Relaxed structures: Fm-3m Pt(111) on P63/mmc PdTe(0001)

7 cells of Pt(111) on 3 of PdTe(0001), with [2-31] along [1-100]; the film is strained by −1.9% and −1.9% in the plane and +2.8% along its normal. The learned potential PET-MAD placed the film on the substrate, for up to three pairs of terminations. DFT then relaxed up to 6 Å on each side of the interface, with the rest of the substrate held and the rest of the film rigid, and the same atoms of each slab alone.

The interface (15 Pd, 42 Pt and 15 Te atoms), relaxed in r2SCAN+rVV10:
72
Lattice="0 7.2228 0 -6.2551 -3.6114 0 0 0 40.32" pbc="T T F"
Te -2.088 1.195 6.938
Te -4.173 4.807 6.938
Te -0.003 4.807 6.938
Pd -4.17 -0.01 8.204
Pd -2.085 3.601 8.204
Pd 0 7.212 8.204
Te -4.17 2.401 9.621
Te 0.001 2.401 9.621
Te -2.084 6.013 9.621
Pd -4.176 -0.005 11.08
Pd -2.091 3.606 11.08
Pd -0.006 7.218 11.08
Te -4.17 -2.408 12.504
Te -2.085 1.204 12.504
Te 0 4.815 12.504
Pd -4.17 0 13.931
Pd 0 0 13.931
Pd -2.085 3.611 13.931
Te -6.216 -1.24 15.362
Te -2.156 -1.218 15.368
Te -4.161 2.474 15.366
Pd -4.077 0.034 16.766
Pd -0.101 0.09 16.761
Pd -2.122 3.513 16.764
Te -0.014 4.835 17.904
Te -2.102 1.228 18.454
Te -4.191 -2.381 19.007
Pd -4.436 0.288 19.51
Pd -1.757 3.726 19.507
Pd -0.122 6.903 19.506
Pt -4.185 -2.38 21.595
Pt -6.013 -0.307 21.644
Pt -5.067 2.228 21.644
Pt -1.48 5.393 21.641
Pt -3.255 0.186 21.824
Pt -0.616 0.76 21.819
Pt -2.432 2.757 21.825
Pt -5.668 -1.837 24.063
Pt -2.997 -1.361 24.064
Pt -4.791 0.736 24.062
Pt -2.109 1.241 24.143
Pt -3.922 3.313 24.063
Pt -1.207 3.819 24.061
Pt -0.33 6.393 24.062
Pt -4.487 -0.813 26.384
Pt -1.806 -0.298 26.411
Pt -3.597 1.773 26.41
Pt -0.908 2.288 26.41
Pt -5.377 3.835 26.388
Pt -2.701 4.352 26.386
Pt -0.019 4.866 26.376
Pt -4.185 -2.356 28.705
Pt -5.972 -0.293 28.705
Pt -3.291 0.223 28.705
Pt -0.61 0.739 28.705
Pt -5.078 2.287 28.705
Pt -2.398 2.803 28.705
Pt -1.504 5.383 28.705
Pt -5.674 -1.841 31.02
Pt -2.993 -1.325 31.02
Pt -4.78 0.738 31.02
Pt -2.1 1.254 31.02
Pt -3.887 3.318 31.02
Pt -1.206 3.834 31.02
Pt -0.313 6.413 31.02
Pt -4.486 -0.808 33.377
Pt -1.805 -0.292 33.377
Pt -3.592 1.772 33.377
Pt -0.911 2.288 33.377
Pt -5.379 3.836 33.377
Pt -2.699 4.351 33.377
Pt -0.018 4.867 33.377

The slab of P63/mmc PdTe(0001) alone (15 Pd and 15 Te atoms), relaxed in r2SCAN+rVV10:
30
Lattice="0 7.2228 0 -6.2551 -3.6114 0 0 0 25.6" pbc="T T F"
Te -2.088 1.195 6.561
Te -4.173 4.807 6.561
Te -0.003 4.807 6.561
Pd -4.17 -0.01 7.827
Pd -2.085 3.601 7.827
Pd 0 7.212 7.827
Te -4.17 2.401 9.244
Te 0.001 2.401 9.244
Te -2.084 6.013 9.244
Pd -4.176 -0.005 10.702
Pd -2.091 3.606 10.702
Pd -0.006 7.218 10.702
Te -4.17 -2.408 12.127
Te -2.085 1.204 12.127
Te 0 4.815 12.127
Pd -4.17 0 13.554
Pd 0 0 13.554
Pd -2.085 3.611 13.554
Te -6.253 -1.191 14.988
Te -2.081 -1.191 14.993
Te -4.167 2.42 14.989
Pd -4.21 0.001 16.36
Pd -0.036 0.003 16.362
Pd -2.124 3.612 16.36
Te -3.756 -2.137 18.093
Te -5.826 1.476 18.099
Te -1.658 1.487 18.101
Pd -5.796 -3.318 19.067
Pd -3.698 0.293 19.059
Pd -1.623 3.92 19.061

The strained slab of Fm-3m Pt(111) alone (42 Pt atoms), relaxed in r2SCAN+rVV10:
42
Lattice="0 7.2228 0 -6.2551 -3.6114 0 0 0 25.6" pbc="T T F"
Pt -4.208 -2.351 7.006
Pt -5.996 -0.288 7.006
Pt -3.315 0.228 7.006
Pt -0.634 0.744 7.006
Pt -5.102 2.292 7.006
Pt -2.421 2.808 7.006
Pt -1.528 5.387 7.006
Pt -5.702 -1.837 9.34
Pt -3.022 -1.321 9.34
Pt -4.809 0.742 9.34
Pt -2.128 1.258 9.34
Pt -3.915 3.322 9.34
Pt -1.235 3.838 9.34
Pt -0.341 6.417 9.34
Pt -4.503 -0.802 11.651
Pt -1.823 -0.286 11.651
Pt -3.61 1.777 11.651
Pt -0.929 2.293 11.651
Pt -5.397 3.841 11.651
Pt -2.716 4.357 11.651
Pt -0.035 4.873 11.651
Pt -4.202 -2.349 13.955
Pt -5.989 -0.286 13.955
Pt -3.308 0.23 13.955
Pt -0.628 0.746 13.955
Pt -5.095 2.294 13.955
Pt -2.415 2.81 13.955
Pt -1.521 5.389 13.955
Pt -5.691 -1.834 16.271
Pt -3.01 -1.319 16.271
Pt -4.798 0.745 16.271
Pt -2.117 1.261 16.271
Pt -3.904 3.325 16.271
Pt -1.223 3.841 16.271
Pt -0.33 6.42 16.271
Pt -4.503 -0.801 18.627
Pt -1.822 -0.285 18.627
Pt -3.609 1.779 18.627
Pt -0.929 2.295 18.627
Pt -5.396 3.842 18.627
Pt -2.716 4.358 18.627
Pt -0.035 4.874 18.627

The interface (15 Pd, 42 Pt and 15 Te atoms), relaxed in r2SCAN+rVV10:
72
Lattice="0 7.2228 0 -6.2551 -3.6114 0 0 0 40.32" pbc="T T F"
Pd -4.181 -0.02 6.889
Pd -2.096 3.591 6.889
Pd -0.011 7.202 6.889
Te -2.095 1.186 7.894
Te -4.181 4.798 7.894
Te -0.01 4.798 7.894
Pd -4.17 -0.003 9.595
Pd -2.085 3.608 9.595
Pd 0 7.219 9.595
Te -6.253 -1.204 10.962
Te -4.168 2.407 10.962
Te -2.083 6.019 10.962
Pd -4.17 0 12.39
Pd 0 0 12.39
Pd -2.085 3.611 12.39
Te -4.17 -2.408 13.817
Te -2.085 1.204 13.817
Te 0 4.815 13.817
Pd -6.245 -3.584 15.228
Pd -4.137 -0.017 15.231
Pd -2.096 3.603 15.227
Te -6.237 -1.237 16.675
Te -2.094 -1.179 16.672
Te -4.114 2.426 16.676
Pd -6.207 -3.561 18.118
Pd -4.099 -0.033 18.118
Pd -2.1 3.598 18.118
Te -6.222 1.206 19.204
Te -2.046 1.206 19.6
Te -4.131 4.819 19.582
Pt -6.211 1.21 21.732
Pt -4.433 -0.851 21.766
Pt -1.734 -0.347 21.767
Pt -3.544 1.723 21.762
Pt -0.847 2.255 21.766
Pt -5.314 3.782 21.769
Pt -2.629 4.314 21.767
Pt -5.908 -0.337 24.094
Pt -3.228 0.18 24.134
Pt -0.534 0.697 24.132
Pt -5.001 2.244 24.094
Pt -2.329 2.771 24.133
Pt -1.435 5.351 24.099
Pt -4.114 4.828 24.167
Pt -4.695 0.717 26.434
Pt -2.012 1.232 26.444
Pt -1.117 3.813 26.434
Pt -0.223 6.39 26.434
Pt -5.589 -1.856 26.457
Pt -2.897 -1.348 26.458
Pt -3.802 3.29 26.457
Pt -4.385 -0.824 28.755
Pt -1.705 -0.308 28.755
Pt -6.173 1.24 28.755
Pt -3.492 1.756 28.755
Pt -0.811 2.272 28.755
Pt -5.279 3.819 28.755
Pt -2.598 4.335 28.755
Pt -5.875 -0.309 31.071
Pt -3.194 0.207 31.071
Pt -0.513 0.723 31.071
Pt -4.981 2.27 31.071
Pt -2.3 2.786 31.071
Pt -4.088 4.85 31.071
Pt -1.407 5.366 31.071
Pt -5.58 -1.855 33.427
Pt -2.899 -1.339 33.427
Pt -4.686 0.725 33.427
Pt -2.006 1.24 33.427
Pt -3.793 3.304 33.427
Pt -1.112 3.82 33.427
Pt -0.219 6.399 33.427

The slab of P63/mmc PdTe(0001) alone (15 Pd and 15 Te atoms), relaxed in r2SCAN+rVV10:
30
Lattice="0 7.2228 0 -6.2551 -3.6114 0 0 0 25.6" pbc="T T F"
Pd -4.181 -0.02 6.55
Pd -2.096 3.591 6.55
Pd -0.011 7.202 6.55
Te -2.095 1.186 7.555
Te -4.181 4.798 7.555
Te -0.01 4.798 7.555
Pd -4.17 -0.003 9.256
Pd -2.085 3.608 9.256
Pd 0 7.219 9.256
Te -6.253 -1.204 10.623
Te -4.168 2.407 10.623
Te -2.083 6.019 10.623
Pd -4.17 0 12.05
Pd 0 0 12.05
Pd -2.085 3.611 12.05
Te -4.17 -2.408 13.477
Te -2.085 1.204 13.477
Te 0 4.815 13.477
Pd -6.253 -3.611 14.903
Pd -4.17 0.003 14.902
Pd -2.08 3.611 14.904
Te -6.248 -1.197 16.358
Te -2.076 -1.196 16.36
Te -4.162 2.415 16.356
Pd -6.246 -3.602 17.783
Pd -4.161 0.011 17.781
Pd -2.076 3.623 17.782
Te -4.163 -2.397 19.05
Te -6.245 1.215 19.047
Te -2.079 1.216 19.046
